Relaxed crystal structures

PbEu3S4 (Cmmm), relaxed in r2SCAN+rVV10:
{"group": "Cmmm", "cell": {"a": 8.332, "b": 11.778, "c": 4.156}, "sites": [["Pb", "2a", 0, 0, 0], ["Eu", "2b", 0.5, 0, 0], ["Eu", "4f", 0.25, 0.25, 0.5], ["S", "4h", 0.2567, 0, 0.5], ["S", "4i", 0, 0.2534, 0]]}

EuCO3 (R-3c), relaxed in r2SCAN+rVV10:
{"group": "R-3c", "cell": {"a": 5.198, "c": 17.973}, "sites": [["Eu", "6b", 0, 0, 0], ["C", "6a", 0, 0, 0.25], ["O", "18e", 0.2479, 0, 0.25]]}

EuCO3 (P21/m), relaxed in r2SCAN+rVV10:
{"group": "P2_1/m", "cell": {"a": 4.289, "b": 5.036, "c": 6.406, "beta": 112.13}, "sites": [["Eu", "2e", 0.3417, 0.25, 0.7281], ["C", "2e", 0.2519, 0.25, 0.2528], ["O", "2e", 0.4395, 0.25, 0.1354], ["O", "4f", 0.1698, 0.0283, 0.3178]]}

EuHfO3 (Imma), relaxed in r2SCAN+rVV10:
{"group": "Imma", "cell": {"a": 5.749, "b": 8.077, "c": 5.783}, "sites": [["Eu", "4e", 0, 0.25, 0.5129], ["Hf", "4a", 0, 0, 0], ["O", "4e", 0, 0.25, 0.0871], ["O", "8g", 0.25, -0.0483, 0.25]]}

EuCN2 (R-3m), relaxed in r2SCAN+rVV10:
{"group": "R-3m", "cell": {"a": 3.864, "c": 15.095}, "sites": [["Eu", "3a", 0, 0, 0], ["C", "3b", 0, 0, 0.5], ["N", "6c", 0, 0, 0.4184]]}

EuCO3 (R3m), relaxed in r2SCAN+rVV10:
{"group": "R3m", "cell": {"a": 5.096, "c": 8.217}, "sites": [["Eu", "3a", 0, 0, 0], ["C", "3a", 0, 0, 0.4368], ["O", "9b", 0.1457, -0.1457, 0.4329]]}

EuSO3 (P21/m), relaxed in r2SCAN+rVV10:
{"group": "P2_1/m", "cell": {"a": 4.403, "b": 5.224, "c": 6.557, "beta": 115.56}, "sites": [["Eu", "2e", 0.3897, 0.25, 0.7272], ["S", "2e", 0.088, 0.25, 0.1699], ["O", "2e", 0.4077, 0.25, 0.1292], ["O", "4f", 0.1362, 0.0195, 0.3259]]}

EuCO3 (P63mc), relaxed in r2SCAN+rVV10:
{"group": "P6_3mc", "cell": {"a": 5.057, "c": 5.66}, "sites": [["Eu", "2b", "1/3", "2/3", 0], ["C", "2a", 0, 0, 0.3441], ["O", "6c", 0.1469, -0.1469, 0.3477]]}

Eu(OH)2 (P-3m1), relaxed in r2SCAN+rVV10:
{"group": "P-3m1", "cell": {"a": 3.819, "c": 4.818}, "sites": [["Eu", "1a", 0, 0, 0], ["O", "2d", "1/3", "2/3", 0.2456], ["H", "2d", "1/3", "2/3", 0.4461]]}
